Relaxed surfaces of Ge9Se2 (P-3m1)

Miller indices refer to the conventional cell with roughly a = 4.0 Å, c = 18.5 Å. A slab's termination, or an adsorbate's site, needn't be the most stable one. Unless it was free, the lattice is the bulk crystal's, which may come from another functional.

A (0001) slab (18 Ge and 4 Se atoms), relaxed in r2SCAN+rVV10:
22
Lattice="4.0293 0 0 0 6.979 0 0 0 32.2089" pbc="T T F"
Ge 0 0.182 7.437
Se 0 2.372 8.454
Se 2.015 5.811 8.464
Ge 0 2.3 10.805
Ge 2.015 5.846 10.87
Ge 0 4.634 11.588
Ge 2.015 1.188 11.652
Ge 0 4.648 14.048
Ge 2.015 1.161 14.093
Ge 2.015 3.495 14.875
Ge 0 6.968 14.884
Ge 2.015 3.501 17.325
Ge 0 6.973 17.334
Ge 0 2.329 18.116
Ge 2.015 5.821 18.161
Ge 0 2.302 20.557
Ge 2.015 5.835 20.621
Ge 0 4.623 21.339
Ge 2.015 1.19 21.404
Se 0 4.657 23.745
Se 2.015 1.118 23.755
Ge 2.015 3.308 24.772

A (13-41) slab (99 Ge and 22 Se atoms), relaxed in r2SCAN+rVV10:
121
Lattice="14.528 0 0 -3.9114 18.3345 0 0 0 24.4425" pbc="T T F"
Ge -0.889 12.874 7.035
Ge 6.592 9.29 7.196
Se 12.803 3.676 7.325
Ge 0.5 4.693 7.341
Se -3.256 16.446 7.545
Ge 2.966 7.767 7.721
Ge 9.077 13.251 7.746
Ge 4.987 13.643 7.653
Ge 6.707 0.447 7.779
Ge 8.327 10.952 7.82
Ge 11.019 7.4 7.919
Ge 11.462 14.096 7.912
Se 8.95 1.716 7.954
Ge 0.608 7.039 8.025
Ge 9.04 3.974 8.443
Ge 4.979 4.152 8.372
Ge 2.928 10.114 8.388
Ge 5.18 11.205 8.435
Se 7.302 16.78 8.473
Ge 11.301 4.997 8.584
Ge 3.092 0.326 8.664
Ge -1.331 8.315 8.734
Ge -1.121 10.824 8.691
Ge 7.119 14.379 8.797
Ge 9.654 17.854 8.828
Ge 0.863 13.788 8.933
Ge 7.245 7.604 9.159
Se 5.199 1.802 9.329
Ge 7.082 5.076 9.41
Ge 3.3 14.532 9.386
Ge 1.129 11.41 9.519
Se 3.459 17.041 9.638
Ge 1.236 4.153 9.683
Se 1.298 1.674 9.84
Ge 9.565 8.049 9.836
Ge 9.574 10.516 9.899
Ge 5.827 18.18 10.141
Ge 3.387 7.415 10.211
Ge 3.502 4.91 10.266
Ge 11.789 11.473 10.44
Ge -2.898 13.891 10.353
Se 11.916 1.764 10.508
Ge 5.54 10.689 10.807
Ge -0.583 14.668 10.759
Se -0.446 17.138 10.778
Ge 11.765 4.13 10.894
Ge 5.611 8.259 10.852
Ge -0.531 7.436 11.033
Ge 7.781 13.908 11.13
Ge -0.465 4.936 11.314
Ge 7.812 11.484 11.345
Se 9.993 17.201 11.364
Ge 5.721 0.227 11.715
Ge 1.673 8.296 11.747
Ge 7.906 4.311 11.776
Ge 1.672 10.733 11.806
Ge 9.95 14.804 11.841
Se 7.973 1.89 11.917
Ge 3.789 14.088 11.862
Ge 10.093 7.382 12.135
Ge 1.676 0.358 12.221
Ge 3.876 11.667 12.307
Se 5.996 17.16 12.526
Ge 4.019 4.246 12.601
Ge 10.18 4.961 12.58
Ge 12.297 8.317 12.636
Ge 12.159 0.488 12.727
Ge -2.232 10.754 12.695
Ge 6.063 14.739 12.666
Se 3.976 1.849 13.078
Ge 6.157 7.565 13.097
Ge -0.094 14.114 13.129
Ge 6.188 5.142 13.313
Ge -0.027 11.613 13.41
Ge 2.204 14.92 13.548
Ge 8.429 8.361 13.636
Ge 8.359 10.79 13.59
Se -0.112 1.911 13.664
Ge 0.025 4.382 13.683
Se 2.053 17.285 13.934
Ge 2.18 7.577 14.002
Ge 2.339 5.159 14.089
Ge 10.583 11.634 14.232
Ge 10.467 14.14 14.177
Ge 8.142 0.87 14.302
Ge 4.395 8.534 14.543
Ge 4.404 11.001 14.606
Se -1.857 17.376 14.603
Se 10.51 2.009 14.804
Ge -1.795 14.897 14.759
Ge 12.84 7.64 14.923
Ge 6.887 13.973 15.032
Ge 10.669 4.518 15.057
Se 8.77 17.248 15.113
Ge 6.724 11.445 15.284
Ge 13.106 5.262 15.509
Ge 4.315 1.196 15.614
Ge 6.851 4.671 15.645
Ge 0.772 10.735 15.708
Ge 0.261 0.389 15.778
Ge 0.562 8.226 15.752
Ge 2.668 14.053 15.859
Se 6.667 2.27 15.969
Ge 8.79 7.845 16.008
Ge 4.929 15.076 16
Ge 11.041 8.936 16.054
Ge 8.991 14.898 16.071
Ge -1.167 12.011 16.418
Ge 2.507 4.954 16.53
Ge 2.95 11.65 16.523
Se 5.019 17.334 16.488
Ge 5.642 8.098 16.623
Ge 11.173 0.268 16.663
Ge 4.892 5.799 16.697
Ge 11.003 11.283 16.721
Ge 8.982 5.407 16.79
Se 2.698 2.604 16.897
Ge -1.058 14.357 17.102
Se 1.167 15.373 17.118
Ge 7.377 9.76 17.247
Ge 0.331 6.175 17.407

A (01-11) slab (27 Ge and 6 Se atoms), relaxed in r2SCAN+rVV10:
33
Lattice="4.0293 0 0 -2.0147 18.6385 0 0 0 23.7248" pbc="T T F"
Ge 2.015 13.226 6.672
Ge 0 9.36 7.378
Ge 2.015 10.835 7.528
Se 0 16.538 7.472
Ge 0 14.095 7.879
Ge 2.015 17.96 8.356
Ge 2.015 3.984 8.933
Ge 0 7.636 9.337
Se 2.015 1.735 9.503
Ge 0 5.145 9.753
Ge 2.015 10.809 9.988
Ge 0 14.225 10.351
Ge 2.015 8.435 10.486
Ge 0 11.876 10.864
Se 2.015 17.531 10.93
Ge 2.015 15.125 11.423
Ge 2.015 0.653 11.862
Ge 0 4.82 12.302
Se 0 2.414 12.795
Ge 2.015 8.069 12.861
Ge 0 11.51 13.239
Ge 2.015 5.72 13.374
Ge 0 9.136 13.737
Ge 2.015 14.801 13.972
Se 0 18.21 14.222
Ge 2.015 12.309 14.388
Ge 0 15.961 14.792
Ge 0 1.986 15.369
Ge 2.015 5.851 15.846
Ge 0 9.11 16.197
Se 2.015 3.407 16.253
Ge 2.015 10.585 16.346
Ge 0 6.719 17.053

A (11-22) slab (54 Ge and 12 Se atoms), relaxed in r2SCAN+rVV10:
66
Lattice="6.979 0 0 0 18.7471 0 0 0 27.0207" pbc="T T F"
Se 2.181 1.79 6.871
Ge 5.007 4.604 7.283
Ge 2.797 3.715 7.924
Ge 0.214 7.801 8.105
Ge 3.295 0.217 8.504
Ge 5.085 6.674 8.63
Se 5.634 1.054 8.7
Ge 2.53 10.901 8.808
Ge 5.807 3.382 9.347
Ge 0.378 9.89 9.393
Ge 4.854 14.185 9.406
Ge 1.166 4.162 9.681
Ge 2.757 13.039 10.001
Ge 1.129 6.579 10.113
Se 4.446 16.481 10.182
Ge 3.485 7.314 10.327
Ge 6.647 17.851 10.386
Se 2.219 0.722 10.732
Ge 3.463 9.715 10.808
Ge 5.755 10.594 11.075
Ge 2.404 2.997 11.448
Ge 4.751 3.679 11.548
Ge 5.674 13.02 11.504
Ge 1.078 13.695 11.628
Ge 4.706 6.073 12.087
Se 1.032 16.013 12.166
Ge 0.026 6.911 12.281
Ge 3.354 17.405 12.42
Se 5.882 0.056 12.702
Ge 0.004 9.31 12.808
Ge 2.338 10.076 12.961
Ge 5.888 2.402 13.305
Ge 2.277 12.491 13.434
Ge 1.212 3.225 13.587
Ge 4.581 13.313 13.716
Ge 1.152 5.64 14.06
Ge 3.485 6.405 14.213
Se 4.586 15.66 14.318
Ge 0.136 17.058 14.601
Ge 3.464 8.805 14.739
Ge 5.763 9.643 14.934
Se 2.457 18.45 14.855
Ge 2.411 2.021 15.392
Ge 4.795 2.696 15.517
Ge 5.718 12.037 15.473
Ge 1.086 12.719 15.573
Ge 4.713 5.122 15.946
Ge 0.027 6.001 16.212
Se 1.271 14.994 16.289
Ge 3.821 16.612 16.635
Ge 0.005 8.402 16.694
Se 6.023 17.982 16.839
Ge 2.36 9.136 16.908
Ge 0.733 2.677 17.019
Ge 2.324 11.554 17.34
Ge 5.615 1.531 17.614
Ge 3.111 5.826 17.628
Ge 4.662 12.334 17.674
Ge 0.96 4.815 18.213
Se 4.835 14.662 18.32
Ge 5.384 9.042 18.391
Ge 0.195 15.499 18.516
Ge 3.275 7.915 18.916
Ge 0.693 12.001 19.097
Ge 5.462 11.112 19.738
Se 1.309 13.926 20.15

A (12-31) slab (72 Ge and 16 Se atoms), relaxed in r2SCAN+rVV10:
88
Lattice="10.6606 0 0 -3.8074 18.3564 0 0 0 24.248" pbc="T T F"
Ge 4.766 14.168 7.042
Ge -0.053 9.356 7.126
Se 4.488 16.636 7.185
Ge 1.7 11.076 7.611
Ge 2.429 13.406 7.615
Ge -1.683 13.69 7.747
Se 2.332 1.655 7.847
Ge 6.603 18.215 7.8
Ge 4.944 4.508 8.002
Ge 7.131 7.756 8.077
Se 0.66 16.847 8.239
Ge 2.596 3.886 8.39
Ge 4.868 6.906 8.532
Ge -1.357 11.251 8.479
Ge 8.98 3.893 8.617
Ge 7.091 10.132 8.625
Ge 0.489 14.488 8.712
Ge 2.939 17.979 8.672
Ge 0.674 7.508 8.991
Ge 0.547 4.963 9.193
Se 9.158 1.514 9.374
Ge 3.087 10.453 9.517
Ge 5.232 13.821 9.513
Ge 3.002 8.022 9.623
Ge 7.635 14.532 9.741
Ge 5.339 11.4 9.804
Se -3.076 16.996 9.798
Ge 3.135 0.246 9.873
Ge 5.404 4.064 10.447
Se 5.333 1.634 10.457
Ge 7.657 7.259 10.509
Ge 7.762 4.761 10.677
Ge -0.794 10.626 10.796
Ge -0.741 8.184 10.884
Ge 1.433 13.893 10.919
Se 3.706 17.122 11.033
Ge 1.504 11.461 11.147
Ge 3.716 14.704 11.257
Ge 1.535 4.303 11.503
Ge 10.163 0.585 11.637
Se 1.703 1.895 11.814
Ge 3.858 7.365 11.853
Ge 3.858 4.927 12.145
Ge 6.068 10.74 12.072
Ge -2.335 14.092 12.103
Ge 6.116 8.28 12.176
Ge -2.335 11.655 12.395
Se -0.18 17.125 12.434
Ge 5.828 0.079 12.611
Ge -0.013 14.716 12.745
Ge 8.468 4.316 12.991
Ge 0.019 7.559 13.101
Se 8.477 1.898 13.215
Ge 0.09 5.127 13.329
Ge 2.264 10.836 13.364
Ge 2.317 8.394 13.452
Ge 4.421 14.259 13.571
Ge 4.526 11.761 13.739
Ge 6.779 14.956 13.801
Se 6.85 17.386 13.791
Ge 2.195 0.418 14.375
Se 4.599 2.024 14.45
Ge 6.844 7.619 14.444
Ge 4.548 4.488 14.507
Ge -1.479 10.998 14.625
Ge 6.951 5.198 14.735
Ge -1.565 8.567 14.731
Se 3.026 17.506 14.874
Ge 0.976 14.057 15.055
Ge 0.849 11.512 15.257
Ge 1.034 4.532 15.536
Ge 9.245 1.041 15.576
Ge 5.093 8.887 15.623
Ge 3.204 15.127 15.631
Ge 7.316 12.113 15.716
Ge 2.88 7.769 15.769
Ge -1.073 15.134 15.858
Se 0.863 2.173 16.009
Ge 5.053 11.264 16.171
Ge 7.24 14.512 16.246
Ge 5.581 0.805 16.448
Se -0.809 17.364 16.401
Ge 3.206 5.329 16.501
Ge -0.906 5.614 16.633
Ge -0.177 7.944 16.637
Se 7.695 2.383 17.063
Ge 1.576 9.664 17.122
Ge 7.418 4.852 17.206

A (12-31) slab (108 Ge and 24 Se atoms), relaxed in r2SCAN+rVV10:
132
Lattice="10.6606 0 0 -3.8074 18.3564 0 0 0 29.51" pbc="T T F"
Ge 4.771 13.989 6.95
Se 4.549 16.412 7.006
Ge -0.079 9.158 7.17
Ge 2.433 13.191 7.514
Ge 1.624 10.916 7.603
Se 2.319 1.598 7.72
Ge -1.651 13.555 7.734
Ge 0.066 0.129 7.771
Ge 4.864 4.463 7.917
Ge 7.114 7.639 8.022
Se 0.763 16.652 8.204
Ge 2.516 3.801 8.363
Ge 4.814 6.846 8.507
Ge -1.346 11.121 8.513
Ge 3.111 17.767 8.473
Ge 9.017 3.933 8.644
Ge 7.09 9.999 8.62
Ge 0.547 14.285 8.682
Ge 0.69 7.457 9.082
Se 9.249 1.534 9.311
Ge 0.557 4.932 9.343
Ge 5.27 13.743 9.431
Ge 3.08 10.449 9.542
Ge 3.016 8.017 9.673
Ge 7.657 14.472 9.687
Se -2.924 16.968 9.739
Ge 5.377 11.325 9.807
Ge -0.543 18.191 9.844
Se 5.42 1.674 10.272
Ge 5.381 4.073 10.378
Ge 7.653 7.299 10.507
Ge 7.729 4.807 10.645
Ge -0.771 10.597 10.844
Ge 1.484 13.844 10.92
Se 3.84 17.081 10.88
Ge -0.73 8.161 10.958
Ge 1.524 11.417 11.211
Ge 3.772 14.695 11.155
Ge 10.06 0.541 11.595
Ge 1.474 4.316 11.636
Se 1.653 1.904 11.681
Ge 3.849 7.408 11.915
Ge 3.814 4.971 12.062
Ge 6.101 10.681 12.079
Ge -2.346 14.056 12.076
Ge 6.143 8.23 12.219
Se -0.053 17.204 12.234
Ge 6.051 0.45 12.447
Ge -2.313 11.609 12.439
Ge -0.048 14.827 12.557
Ge 8.422 4.276 12.944
Se 8.376 1.871 13.093
Ge 0.011 7.519 13.188
Ge 2.283 10.812 13.439
Ge 4.519 14.149 13.441
Ge 0.017 5.091 13.451
Ge 2.286 8.359 13.576
Ge 4.553 11.7 13.708
Ge 6.806 14.945 13.809
Se 6.881 17.318 13.898
Ge 2.407 0.796 14.027
Ge 4.576 4.371 14.309
Se 4.699 1.998 14.437
Ge 6.895 7.586 14.461
Ge 6.891 5.129 14.674
Ge -1.54 10.926 14.667
Ge -1.506 8.473 14.843
Ge 0.724 14.27 14.836
Ge 0.72 11.813 15.049
Se 2.916 17.401 15.073
Ge 3.039 15.028 15.201
Ge 9.015 0.246 15.483
Se 0.734 2.081 15.612
Ge 0.809 4.454 15.701
Ge 3.062 7.699 15.802
Ge 5.329 11.04 15.934
Ge 3.096 5.249 16.069
Ge 5.332 8.587 16.071
Ge 7.598 14.307 16.059
Ge 7.604 11.88 16.322
Se -0.761 17.527 16.417
Ge -0.807 15.123 16.566
Ge 7.662 4.572 16.953
Ge 5.371 0.592 17.063
Ge -0.733 7.79 17.071
Se 7.668 2.195 17.275
Ge 1.471 11.169 17.291
Ge -0.7 5.343 17.434
Ge 1.514 8.718 17.431
Ge 3.801 14.428 17.448
Ge 3.766 11.99 17.595
Se 5.962 17.495 17.829
Ge 1.362 0.501 17.915
Ge 6.141 15.083 17.874
Ge 6.09 7.982 18.299
Ge 3.843 4.704 18.355
Se 3.775 2.318 18.63
Ge 6.131 5.555 18.59
Ge -2.315 11.237 18.552
Ge 8.386 8.802 18.666
Ge -0.115 14.592 18.865
Ge -0.038 12.1 19.003
Ge 2.234 15.326 19.131
Se 2.195 17.725 19.238
Ge 8.158 1.208 19.666
Ge 2.238 8.073 19.703
Se -0.122 2.43 19.771
Ge -0.043 4.927 19.823
Ge 4.599 11.382 19.837
Ge 4.535 8.95 19.968
Ge 2.344 5.656 20.079
Ge 7.058 14.466 20.167
Se -1.634 17.865 20.199
Ge 6.925 11.942 20.428
Ge 7.067 5.114 20.828
Ge 0.525 9.399 20.89
Ge -1.402 15.466 20.866
Ge 4.504 1.632 21.036
Ge -1.7 8.278 20.997
Ge 2.801 12.553 21.003
Ge 5.099 15.598 21.147
Se 6.852 2.747 21.306
Ge 0.501 11.76 21.488
Ge 2.75 14.936 21.593
Ge 0.695 0.914 21.739
Ge 9.265 5.843 21.776
Se 5.295 17.801 21.79
Ge 5.991 8.483 21.907
Ge 5.181 6.207 21.996
Ge 7.694 10.241 22.34
Se 3.065 2.986 22.504
Ge 2.843 5.41 22.56

A (12-31) slab (108 Ge and 24 Se atoms), relaxed in r2SCAN+rVV10:
132
Lattice="10.6606 0 0 -3.8074 18.3564 0 0 0 29.51" pbc="T T F"
Ge 4.774 14.01 6.954
Se 4.556 16.434 7.004
Ge -0.076 9.179 7.169
Ge 2.438 13.212 7.524
Ge 1.629 10.936 7.606
Ge 0.091 0.152 7.731
Se 2.345 1.613 7.742
Ge -1.644 13.57 7.744
Ge 4.85 4.483 7.911
Ge 7.112 7.661 8.02
Se 0.76 16.663 8.212
Ge 2.501 3.83 8.351
Ge 4.816 6.865 8.508
Ge -1.343 11.135 8.515
Ge 3.112 17.786 8.47
Ge 8.992 3.986 8.565
Ge 7.091 10.02 8.621
Ge 0.551 14.297 8.7
Ge 0.69 7.474 9.077
Se 9.239 1.566 9.215
Ge 0.534 4.95 9.328
Ge 5.275 13.761 9.437
Ge 3.083 10.466 9.545
Ge 3.015 8.034 9.67
Ge -2.996 14.488 9.696
Se -2.907 16.982 9.719
Ge 5.379 11.343 9.813
Ge -0.532 18.189 9.866
Se 5.443 1.679 10.294
Ge 5.379 4.08 10.363
Ge 7.653 7.307 10.503
Ge 7.733 4.815 10.614
Ge -0.771 10.61 10.846
Ge 1.494 13.859 10.937
Se 3.824 17.096 10.878
Ge -0.729 8.174 10.955
Ge 1.526 11.43 11.215
Ge 3.785 14.713 11.167
Ge 10.018 0.537 11.503
Ge 1.467 4.315 11.609
Se 1.639 1.906 11.664
Ge 3.849 7.409 11.908
Ge 3.808 4.97 12.047
Ge 6.101 10.688 12.082
Ge -2.344 14.066 12.089
Ge 6.143 8.236 12.216
Se -0.045 17.213 12.251
Ge -2.312 11.618 12.444
Ge 6.067 0.498 12.485
Ge -0.044 14.836 12.573
Ge 8.405 4.276 12.915
Se 8.392 1.875 13.103
Ge 0.008 7.517 13.182
Ge 0.005 5.088 13.428
Ge 2.284 10.813 13.441
Ge 4.533 14.159 13.454
Ge 2.285 8.359 13.573
Ge 4.552 11.707 13.714
Ge 6.822 14.949 13.838
Se 6.834 17.327 13.833
Ge 2.351 0.789 14.005
Ge 4.566 4.366 14.295
Se 4.672 1.988 14.421
Ge 6.893 7.585 14.456
Ge 6.885 5.125 14.657
Ge -1.539 10.927 14.669
Ge -1.507 8.472 14.841
Ge 0.73 14.274 14.853
Ge 0.721 11.814 15.054
Se 2.943 17.41 15.089
Ge 3.048 15.033 15.215
Ge 9.071 0.253 15.505
Se 0.781 2.072 15.677
Ge 0.793 4.45 15.672
Ge 3.063 7.692 15.796
Ge 5.329 11.04 15.937
Ge 3.081 5.24 16.056
Ge 5.331 8.586 16.069
Ge 7.61 14.31 16.082
Ge 7.606 11.881 16.328
Se -0.777 17.523 16.407
Ge -0.79 15.123 16.595
Ge 7.659 4.563 16.937
Ge 5.355 0.544 17.025
Ge -0.734 7.781 17.066
Se 7.66 2.186 17.259
Ge 1.472 11.162 17.294
Ge -0.702 5.332 17.421
Ge 1.514 8.71 17.428
Ge 3.807 14.429 17.463
Ge 3.766 11.989 17.602
Se 5.976 17.493 17.846
Ge 6.148 15.084 17.901
Ge 1.404 0.505 18.007
Ge 3.83 4.686 18.343
Ge 6.089 7.969 18.295
Se 3.791 2.302 18.632
Ge 6.121 5.539 18.573
Ge -2.317 11.225 18.555
Ge 8.385 8.789 18.664
Ge -0.118 14.584 18.896
Ge -0.038 12.091 19.007
Ge 2.236 15.319 19.147
Se 2.171 17.72 19.216
Ge 8.146 1.21 19.644
Ge 2.236 8.056 19.697
Se -0.139 2.417 19.791
Ge -0.05 4.911 19.814
Ge 4.6 11.365 19.84
Ge 4.531 8.933 19.965
Ge 2.34 5.637 20.073
Ge 7.081 14.449 20.182
Se -1.625 17.833 20.295
Ge 6.924 11.925 20.433
Ge 7.064 5.101 20.81
Ge 0.524 9.379 20.889
Ge -1.377 15.413 20.945
Ge 4.503 1.612 21.04
Ge -1.703 8.264 20.995
Ge 2.799 12.533 21.002
Ge 5.113 15.569 21.159
Se 6.854 2.735 21.298
Ge 0.503 11.738 21.49
Ge 2.765 14.916 21.599
Ge 0.67 0.891 21.779
Ge 9.259 5.828 21.766
Se 5.27 17.785 21.768
Ge 5.985 8.462 21.904
Ge 5.176 6.187 21.986
Ge 7.691 10.219 22.341
Se 3.059 2.965 22.506
Ge 2.84 5.389 22.555

A (01-12) slab (36 Ge and 8 Se atoms), relaxed in r2SCAN+rVV10:
44
Lattice="4.0293 0 0 0 19.594 0 0 0 24.7747" pbc="T T F"
Ge 2.015 12.99 6.435
Se 0 16.192 6.71
Ge 2.015 6.257 6.846
Ge 2.015 17.711 7.327
Ge 0 13.905 7.586
Ge 0 9.508 7.683
Ge 2.015 10.887 7.777
Se 0 0.528 7.981
Ge 0 2.782 8.067
Ge 0 7.116 8.057
Ge 2.015 4.132 8.158
Se 2.015 17.688 9.895
Ge 0 14.294 10.003
Ge 2.015 10.881 10.311
Ge 0 7.45 10.529
Ge 0 0.082 10.57
Ge 2.015 4.122 10.65
Ge 2.015 15.443 10.784
Ge 0 12.085 11.052
Se 2.015 1.785 11.278
Ge 2.015 8.636 11.274
Ge 0 5.199 11.542
Ge 2.015 15.638 13.233
Ge 0 12.201 13.5
Se 0 19.052 13.497
Ge 2.015 8.752 13.722
Ge 0 5.394 13.991
Ge 0 16.715 14.125
Ge 2.015 1.161 14.204
Ge 2.015 13.387 14.246
Ge 0 9.956 14.464
Ge 2.015 6.543 14.771
Se 0 3.149 14.88
Ge 0 16.705 16.617
Ge 2.015 13.72 16.718
Ge 2.015 18.055 16.708
Se 2.015 0.714 16.794
Ge 0 9.95 16.998
Ge 2.015 11.329 17.091
Ge 2.015 6.932 17.189
Ge 0 3.126 17.448
Ge 0 14.58 17.929
Se 2.015 4.644 18.065
Ge 0 7.847 18.34

A (31-43) slab (99 Ge and 22 Se atoms), relaxed in r2SCAN+rVV10:
121
Lattice="14.528 0 0 -2.7938 18.5377 0 0 0 24.4138" pbc="T T F"
Se 0.8 1.932 7.05
Ge 0.664 6.07 7.076
Ge 3.745 13.816 7.144
Se 5.56 1.024 7.284
Ge 13.683 0.266 7.4
Ge 10.331 4.121 7.391
Ge 6.709 9.031 7.353
Se 4.202 16.206 7.501
Ge 2.725 9.9 7.819
Ge 5.536 3.144 8.039
Ge 8.873 13.025 7.958
Ge 1.122 13.696 7.974
Ge 2.317 7.495 8.174
Ge -1.048 12.351 8.242
Se 0.469 16.034 8.184
Ge 7.758 4.334 8.341
Ge 11.155 6.262 8.298
Ge 8.305 10.629 8.332
Ge 1.077 3.884 8.426
Ge -1.078 7.266 8.544
Ge 6.319 17.497 8.456
Ge 7.254 6.801 8.797
Ge 5.013 10.304 8.869
Se 11.948 0.822 9.009
Ge 11.237 13.373 9.042
Ge 2.53 17.429 9.038
Ge -1.043 9.832 9.081
Ge 4.923 12.792 9.146
Se 11.205 15.78 9.178
Ge 3.457 3.801 9.343
Ge 11.695 3.213 9.379
Ge 9.463 7.236 9.723
Ge 1.258 10.244 9.833
Ge 7.214 13.506 9.837
Ge 3.525 6.205 9.855
Ge -1.208 16.897 9.969
Ge 9.569 9.61 10.138
Se 7.752 0.393 10.185
Ge 13.947 3.799 10.252
Ge 1.046 12.66 10.289
Se 7.181 15.947 10.321
Ge 7.886 2.852 10.476
Ge 5.686 6.967 10.662
Ge -0.609 6.206 10.782
Ge 11.817 10.243 10.872
Ge 3.329 13.428 10.98
Se 3.891 0.242 11.09
Ge 5.562 9.376 11.053
Se 3.263 15.849 11.246
Ge 10.152 3.429 11.269
Ge 11.743 12.63 11.326
Ge 9.628 17.215 11.356
Ge 3.997 2.609 11.479
Ge 1.705 6.776 11.469
Ge 10.069 5.859 11.676
Ge 7.774 10.153 11.768
Ge 1.733 9.148 11.935
Ge 7.719 12.588 12.115
Ge -0.534 13.259 12.075
Se 0.075 0.131 12.225
Se -0.634 15.678 12.189
Ge 5.588 17.173 12.207
Ge -0.025 2.55 12.339
Ge 6.25 3.221 12.299
Ge 12.236 6.661 12.479
Ge 6.196 5.656 12.646
Ge 3.9 9.951 12.737
Ge 12.264 9.034 12.945
Ge 9.972 13.2 12.935
Ge 2.226 3.179 13.087
Ge 3.817 12.38 13.145
Ge 1.548 17.132 13.058
Se 7.913 18.498 13.168
Se 10.078 15.567 13.324
Ge 10.64 2.381 13.434
Ge 8.408 6.434 13.361
Ge 2.153 5.566 13.542
Ge 0.05 9.604 13.632
Ge 8.283 8.842 13.751
Ge 6.084 12.958 13.938
Ge 12.923 3.15 14.125
Se 3.995 18.4 14.093
Ge 0.022 12.01 14.162
Se 6.217 15.417 14.228
Ge 4.4 6.199 14.275
Ge -2.145 17.45 14.445
Ge 6.755 2.303 14.577
Ge 12.712 5.565 14.58
Ge 10.444 9.604 14.559
Ge 4.506 8.573 14.69
Ge 2.274 12.596 15.035
Ge 10.513 12.008 15.071
Se 2.764 0.03 15.235
Ge 9.046 3.017 15.268
Ge 0.484 5.977 15.332
Ge 2.733 2.436 15.372
Se 2.021 14.987 15.405
Ge 8.645 16.918 15.376
Ge 8.957 5.505 15.545
Ge 6.715 9.009 15.617
Ge 0.52 8.543 15.869
Ge -1.636 11.925 15.988
Ge 4.857 16.85 15.958
Ge 5.664 5.18 16.082
Ge 2.814 9.547 16.116
Ge 6.211 11.475 16.073
Ge 0.489 3.459 16.172
Ge 11.652 8.314 16.24
Se 10.707 18.313 16.23
Ge 12.847 2.113 16.44
Ge 8.433 12.665 16.374
Ge 5.097 2.784 16.455
Ge 11.244 5.909 16.595
Se 6.974 18.141 16.913
Ge 3.638 11.689 17.023
Ge 0.286 15.544 17.013
Ge 7.26 6.778 17.061
Se 8.409 14.785 17.13
Ge 10.224 1.993 17.27
Ge -1.223 9.739 17.338
Se -1.358 13.877 17.364

A (21-30) slab (72 Ge and 16 Se atoms), relaxed in r2SCAN+rVV10:
88
Lattice="10.6606 0 0 0 18.3089 0 0 0 24.0116" pbc="T T F"
Se 0.289 16.251 6.775
Ge 10.551 4.512 7.149
Ge 3.118 7.558 7.084
Ge 5.307 13.649 7.322
Ge 5.482 3.967 7.37
Ge 0.779 6.741 7.619
Ge 10.197 14.22 7.553
Ge 3.165 0.221 7.683
Se 5.429 1.509 7.764
Ge 3.047 9.89 7.916
Ge 8.023 4.561 8.149
Ge 4.986 11.351 8.23
Se 7.442 16.673 8.181
Ge 9.697 10.627 8.346
Ge 7.623 14.319 8.337
Ge 9.725 17.69 8.427
Ge 9.863 8.19 8.731
Ge 7.835 6.874 8.756
Ge 1.549 3.956 9.03
Ge 1.45 13.55 9.061
Ge 1.34 11.109 9.223
Se 1.626 1.5 9.289
Ge 3.968 4.669 9.342
Ge 3.822 14.448 9.322
Ge 3.767 7.158 9.548
Se 3.774 16.89 9.605
Ge 6.168 0.312 9.908
Ge 6.059 7.904 10.05
Ge 6.179 10.357 10.095
Se 8.413 1.531 10.31
Ge 8.469 11.208 10.436
Ge 8.432 3.927 10.531
Ge 8.306 13.631 10.581
Se 10.609 16.772 10.71
Ge 0.091 4.613 10.905
Ge 0.031 7.087 10.859
Ge 10.617 14.357 10.884
Ge 2.298 7.925 11.37
Ge 2.248 10.371 11.39
Ge 2.443 0.248 11.509
Ge 4.605 3.939 11.645
Ge 4.514 13.708 11.663
Se 4.701 1.534 11.829
Ge 4.531 11.24 11.75
Se 6.721 16.775 12.183
Ge 6.908 4.601 12.349
Ge 6.891 7.069 12.261
Ge 6.817 14.37 12.367
Ge 8.979 18.061 12.503
Ge 9.174 7.938 12.622
Ge 9.125 10.383 12.642
Ge 0.805 3.952 13.127
Ge 0.671 13.696 13.107
Ge 0.73 11.222 13.152
Se 0.813 1.536 13.302
Ge 3.116 4.678 13.43
Ge 2.99 14.381 13.481
Ge 2.953 7.101 13.576
Se 3.009 16.778 13.701
Ge 5.243 7.952 13.916
Ge 5.363 10.405 13.962
Ge 5.254 17.997 14.104
Se 7.648 1.419 14.406
Ge 7.655 11.151 14.464
Ge 7.6 3.861 14.69
Ge 7.454 13.64 14.669
Se 9.796 16.809 14.723
Ge 10.082 7.2 14.789
Ge 9.972 4.759 14.951
Ge 9.873 14.352 14.982
Ge 1.559 10.119 15.281
Ge 3.587 11.435 15.255
Ge 1.697 0.619 15.584
Ge 3.799 3.99 15.674
Ge 1.725 7.682 15.666
Se 3.98 1.636 15.83
Ge 6.436 6.957 15.782
Ge 3.399 13.748 15.862
Ge 8.375 8.419 16.096
Se 5.993 16.8 16.247
Ge 8.257 18.088 16.329
Ge 10.643 11.568 16.392
Ge 1.225 4.089 16.458
Ge 5.94 14.342 16.641
Ge 6.115 4.66 16.69
Ge 8.304 10.751 16.927
Ge 0.871 13.797 16.863
Se 0.473 2.057 17.237
